Relaxed structures: Cr(110) on N-ended Ti3AlN(001) (antiperovskite structure)

The metal film is strained to fit the substrate, and the learned potential PET-MAD placed it. DFT then relaxed the substrate's upper half and the film's two nearest planes, with the rest of the film rigid.

The strained film alone (32 Cr atoms), relaxed in r2SCAN+rVV10:
32
Lattice="4.1047 4.1047 0 -8.2094 4.1047 0 0 0 25.2378" pbc="T T F"
Cr 1.274 1.308 13.964
Cr -1.291 1.821 13.964
Cr -3.857 2.334 13.964
Cr 3.326 3.36 13.964
Cr 0.761 3.873 13.964
Cr -1.804 4.386 13.964
Cr -4.37 4.9 13.964
Cr -2.318 6.952 13.964
Cr 0.248 0.282 16.03
Cr 2.3 2.334 16.03
Cr -0.265 2.847 16.03
Cr -2.831 3.36 16.03
Cr -5.396 3.873 16.03
Cr 1.787 4.899 16.03
Cr -0.778 5.413 16.03
Cr -3.344 5.926 16.03
Cr 1.274 1.308 18.102
Cr -1.291 1.821 18.102
Cr -3.857 2.334 18.102
Cr 3.326 3.36 18.102
Cr 0.761 3.873 18.102
Cr -1.804 4.386 18.102
Cr -4.37 4.899 18.102
Cr -2.318 6.952 18.102
Cr 0.248 0.282 20.185
Cr 2.3 2.334 20.185
Cr -0.265 2.847 20.185
Cr -2.831 3.36 20.185
Cr -5.396 3.873 20.185
Cr 1.787 4.899 20.185
Cr -0.778 5.413 20.185
Cr -3.344 5.926 20.185

The substrate's slab alone (6 Al, 6 N and 18 Ti atoms), relaxed in r2SCAN+rVV10:
30
Lattice="4.1047 4.1047 0 -8.2094 4.1047 0 0 0 25.2378" pbc="T T F"
Al 0 0.001 5.521
Ti -2.053 2.053 5.5
Ti 2.052 2.053 5.5
Al -4.104 4.105 5.521
Al 0 4.105 5.521
Ti -2.053 6.157 5.5
Ti -4.105 2.052 7.528
N -2.052 2.052 7.528
Ti 0 2.052 7.528
N 2.052 2.052 7.528
Ti -6.157 4.105 7.528
Ti -2.052 4.105 7.528
Ti 2.052 4.105 7.528
Ti -4.105 6.157 7.528
N -2.052 6.157 7.528
Ti -2.054 2.05 9.574
Al -4.103 4.106 9.599
Al -0.003 4.104 9.599
Ti -6.157 6.155 9.573
Ti -2.048 6.158 9.575
Al -4.104 8.208 9.593
Ti 0.002 2.047 11.461
Ti -6.153 4.101 11.467
Ti -2.043 4.101 11.461
Ti 2.055 4.1 11.464
Ti -4.101 6.154 11.455
Ti 0.006 6.152 11.468
N -2.048 2.047 11.781
N -6.157 6.152 11.779
N -2.047 6.155 11.783
